Relaxed surfaces of MgZrO3 (R3c)

Miller indices refer to the conventional cell with roughly a = 5.3 Å, c = 14.2 Å. A slab's termination, or an adsorbate's site, needn't be the most stable one. Unless it was free, the lattice is the bulk crystal's, which may come from another functional.

A (11-20) slab (8 Mg, 24 O and 8 Zr atoms), relaxed in r2SCAN:
40
Lattice="5.6428 0 0 0.6871 7.7028 0 0 0 26.6119" pbc="T T F"
O 1.291 1.04 8.42
O 5.104 3.662 8.543
O 2.255 5.624 8.482
Mg 3.129 7.361 9.143
Zr 5.364 1.647 9.231
Zr 6.049 5.375 9.155
O 5.196 7.295 9.21
Mg 3.205 3.994 9.382
O 3.349 2.11 10.131
O 1.495 4.471 10.579
O 4.362 4.908 10.845
O 0.395 1.89 11.137
O 2.533 7.323 11.15
Zr 2.477 1.67 11.841
Mg 5.806 3.827 11.937
Zr 2.791 5.46 12.01
Mg 5.631 0.071 12.153
O 2.335 3.465 12.813
O 0.759 5.854 12.786
O 3.966 0.831 12.965
O 1.144 0.831 13.646
O 5.156 3.465 13.799
O 3.58 5.854 13.826
Mg 2.81 0.071 14.459
Zr 5.612 5.46 14.602
Mg 2.984 3.827 14.675
Zr 5.299 1.67 14.771
O 3.217 1.89 15.475
O 5.354 7.323 15.462
O 1.541 4.908 15.767
O 4.316 4.471 16.033
O 0.527 2.11 16.481
Mg 0.383 3.994 17.23
Zr 2.542 1.647 17.38
O 2.375 7.295 17.401
Zr 3.227 5.375 17.457
Mg 5.95 7.361 17.469
O 2.283 3.662 18.068
O 5.076 5.624 18.13
O 4.113 1.04 18.192

A (11-20) slab (8 Mg, 24 O and 8 Zr atoms), relaxed in r2SCAN:
40
Lattice="5.6428 0 0 0.6871 7.7028 0 0 0 25.0307" pbc="T T F"
O 1.224 0.845 7.587
O 5.145 3.521 7.849
O 3.708 5.787 7.906
Mg 3.195 3.876 8.546
Mg 3.336 7.634 8.527
Zr 5.498 1.662 8.587
Zr 5.508 5.428 8.642
O 3.315 1.955 9.251
O 5.497 7.406 9.25
O 1.635 4.66 9.579
O 4.499 4.685 10.256
O 0.56 1.983 10.435
O 2.685 7.365 10.436
Zr 2.605 1.624 11.141
Mg 0.012 0.021 11.189
Mg 0.403 3.824 11.245
Zr 2.838 5.49 11.188
O 2.401 3.492 11.959
O 0.873 5.828 12.002
O 4.122 0.841 12.23
O 1.301 0.841 12.8
O 3.695 5.828 13.029
O 5.222 3.492 13.072
Mg 2.833 0.021 13.842
Mg 3.224 3.824 13.786
Zr 5.66 5.49 13.843
Zr 5.426 1.624 13.89
O 3.382 1.983 14.596
O 5.506 7.365 14.595
O 1.677 4.685 14.775
O 4.456 4.66 15.452
O 0.493 1.955 15.779
O 2.675 7.406 15.78
Zr 2.676 1.662 16.444
Zr 2.686 5.428 16.389
Mg 0.374 3.876 16.485
Mg 6.158 7.634 16.504
O 0.887 5.787 17.125
O 2.324 3.521 17.182
O 4.046 0.845 17.444

A (10-14) slab (16 Mg, 48 O and 16 Zr atoms), relaxed in r2SCAN with the first 36 atoms held:
80
Lattice="7.7333 0 0 0 10.5761 0 0 0 26.2409" pbc="T T F"
O 2.513 0.804 11.15
O 6.379 4.484 11.15
O 2.513 6.092 11.15
O 6.379 9.772 11.15
Mg 0.501 0 11.494
Mg 4.368 0 11.494
Mg 0.501 5.288 11.494
Mg 4.368 5.288 11.494
Zr 2.102 2.644 11.923
Zr 5.968 2.644 11.923
Zr 2.102 7.932 11.923
Zr 5.968 7.932 11.923
O 0.081 1.853 12.266
O 3.948 3.435 12.266
O 0.081 7.142 12.266
O 3.948 8.723 12.266
O 5.047 1.049 13.12
O 1.181 4.239 13.12
O 5.047 6.337 13.12
O 1.181 9.527 13.12
O 2.262 1.84 13.961
O 6.129 3.448 13.961
O 2.262 7.128 13.961
O 6.129 8.736 13.961
Mg 0.25 2.644 14.305
Mg 4.117 2.644 14.305
Mg 0.25 7.932 14.305
Mg 4.117 7.932 14.305
Zr 1.851 0 14.733
Zr 5.718 0 14.733
Zr 1.851 5.288 14.733
Zr 5.718 5.288 14.733
O 7.564 0.791 15.076
O 3.697 4.497 15.076
O 7.564 6.079 15.076
O 3.697 9.786 15.076
O 5.472 1.128 7.687
O 1.605 9.448 7.687
O 6.933 3.662 8.305
O 3.066 6.915 8.305
O 2.534 2.003 8.371
O 6.401 8.574 8.371
Mg 4.447 2.462 8.628
Mg 0.58 8.115 8.628
Mg 0.688 2.53 8.842
Mg 4.555 8.046 8.842
Zr 2.297 0.047 8.969
Zr 6.164 10.529 8.969
Zr 6.275 5.163 9.19
Zr 2.408 5.413 9.19
O 4.252 4.444 9.271
O 0.386 6.132 9.271
O 0.285 0.749 9.514
O 4.152 9.827 9.514
O 5.284 1.66 10.382
O 1.393 3.75 10.366
O 5.26 6.826 10.366
O 1.417 8.917 10.382
O 4.784 1.611 15.95
O 0.976 3.656 15.924
O 4.843 6.92 15.924
O 0.917 8.965 15.95
O 5.92 4.5 16.804
O 2.053 6.076 16.804
O 1.934 0.691 16.921
O 5.8 9.885 16.921
Mg 7.653 0.12 16.996
Mg 3.786 10.456 16.996
Mg 3.856 5.198 17.28
Mg 7.723 5.378 17.28
Zr 5.511 2.699 17.42
Zr 1.644 7.877 17.42
Zr 1.493 2.79 17.644
Zr 5.359 7.786 17.644
O 7.234 1.797 17.933
O 3.367 8.779 17.933
O 3.6 3.2 17.971
O 7.467 7.376 17.971
O 0.751 4.201 18.622
O 4.617 6.375 18.622

A (01-15) slab (10 Mg, 30 O and 10 Zr atoms), relaxed in r2SCAN with the first 18 atoms held:
50
Lattice="5.2881 0 0 2.644 8.9876 0 0 0 26.8408" pbc="T T F"
Mg 5.288 1.078 11.539
O 6.883 8.305 11.613
Zr 2.644 6.56 11.683
O 6.079 3.05 12.087
O 4.484 7.142 12.336
Mg 2.644 3.628 12.748
O 3.693 1.867 12.822
Zr 2.644 0.122 12.892
O 1.853 5.599 13.296
O 0.804 0.704 13.545
O 4.239 4.416 14.031
Mg 5.288 6.177 13.957
Zr 5.288 2.671 14.101
O 6.079 8.148 14.505
O 1.84 3.253 14.754
O 3.693 6.965 15.24
Mg 2.644 8.726 15.166
Zr 2.644 5.22 15.31
O 2.471 6.381 7.316
O 1.067 0.822 7.861
Mg 5.469 2.555 8.095
Zr 2.668 7.993 8.218
O 4.507 4.172 8.53
O 6.093 8.538 8.749
Mg 2.743 5.021 8.762
O 1.742 3.227 9.094
Zr 2.613 1.376 9.314
O 3.506 7.024 9.752
O 4.507 1.939 9.872
Mg 5.338 7.487 10.341
Zr 5.263 4.093 10.412
O 6.396 5.788 10.352
O 1.834 0.52 10.893
O 3.511 4.629 11.219
O 4.584 1.748 15.745
O 6.093 5.734 15.938
Mg 2.75 2.16 16.239
O 1.631 0.552 16.587
Zr 5.302 7.761 16.56
O 3.269 4.213 17.024
O 7.125 8.352 17.09
Mg 5.144 4.836 17.424
Zr 5.285 1.043 17.985
O 4.77 6.63 18.096
O 6.028 3.227 18.177
O 3.489 1.924 18.495
Zr 2.546 3.631 18.862
Mg 3.338 7.072 19.303
O 3.185 8.982 19.455
O 2.809 5.276 19.789

A (01-12) slab (6 Mg, 18 O and 6 Zr atoms), relaxed in r2SCAN with the first 10 atoms held:
30
Lattice="5.2881 0 0 0 5.6428 0 0 0 25.0257" pbc="T T F"
O 4.497 2.703 11.351
O 3.435 5.524 11.351
Mg 0 0.687 11.701
Mg 2.644 3.508 11.701
O 1.595 1.949 12.523
O 1.049 4.77 12.523
Zr 2.644 0.402 13.333
Zr 0 3.224 13.333
O 4.484 1.208 13.674
O 3.448 4.03 13.674
O 0.93 2.163 7.662
O 1.714 4.985 7.662
Mg 0.043 0.344 7.895
Mg 2.601 3.166 7.895
O 3.728 1.57 8.549
O 4.204 4.391 8.549
Zr 2.563 0.043 9.289
Zr 0.081 2.864 9.289
O 0.783 0.815 9.937
O 1.862 3.636 9.937
O 1.772 0.2 15.35
O 0.872 3.022 15.35
Mg 5.14 0.901 15.524
Mg 2.792 3.722 15.524
O 3.732 2.188 16.548
O 4.201 5.01 16.548
Zr 2.468 0.605 17.143
Zr 0.176 3.426 17.143
O 0.887 1.621 17.777
O 1.757 4.443 17.777

A (11-26) slab (12 Mg, 36 O and 12 Zr atoms), relaxed in r2SCAN with the first 20 atoms held:
60
Lattice="7.7333 0 0 -3.616 8.4152 0 0 0 24.5396" pbc="T T F"
O 5.298 0.769 11.032
O 4.198 3.303 11.041
Mg 0.752 5.308 11.149
Mg 4.619 5.308 11.149
O 2.763 6.18 11.205
O 0.332 1.813 11.569
Zr 2.352 2.672 11.628
Zr 6.219 2.672 11.628
O -1.103 4.664 11.742
O -2.185 7.206 11.733
O 1.682 4.2 12.798
O 0.582 6.734 12.807
Mg 0.752 0.323 12.915
Mg 4.619 0.323 12.915
O 2.763 1.196 12.971
O 4.449 5.243 13.335
Zr -1.264 6.103 13.394
Zr 2.603 6.103 13.394
O 5.549 2.222 13.499
O 3.014 8.095 13.508
O 0.06 4.926 7.461
O 1.287 2.454 7.591
Mg 0.456 6.901 7.643
O -1.488 7.352 7.732
Mg 4.334 6.968 7.826
O 4.141 3.599 7.873
O 2.501 6.287 7.931
Zr 2.008 4.114 8.059
O 4.812 0.24 8.332
Zr -1.69 4.293 8.258
Mg 4.29 1.912 9.176
Mg 0.544 1.838 9.295
O -3.565 8.296 9.282
O 6.425 2.765 9.43
O 5.244 5.698 9.359
Zr -1.457 7.686 9.764
Zr 2.236 7.725 9.761
O 0.306 6.688 9.856
O 2.501 1.268 9.991
O 1.473 3.82 9.994
Mg 0.851 3.654 14.431
O 0.544 1.745 14.594
Mg 4.915 3.629 14.608
O -1.976 7.56 14.614
O -0.845 4.64 14.837
O 4.427 0.3 15.147
Zr 2.485 1.021 15.249
Zr 6.458 1.007 15.29
O 1.877 5.584 15.331
O 3.036 3.132 15.392
O 5.915 2.713 16.282
Mg 1.081 7.21 16.346
O 3.049 7.853 16.533
Zr 2.745 4.496 16.741
Mg -2.619 7.266 16.67
O 1.811 0.622 16.949
Zr -0.974 4.546 16.902
O 4.643 5.193 17.047
O -0.626 6.459 16.994
O 0.945 4.11 17.498
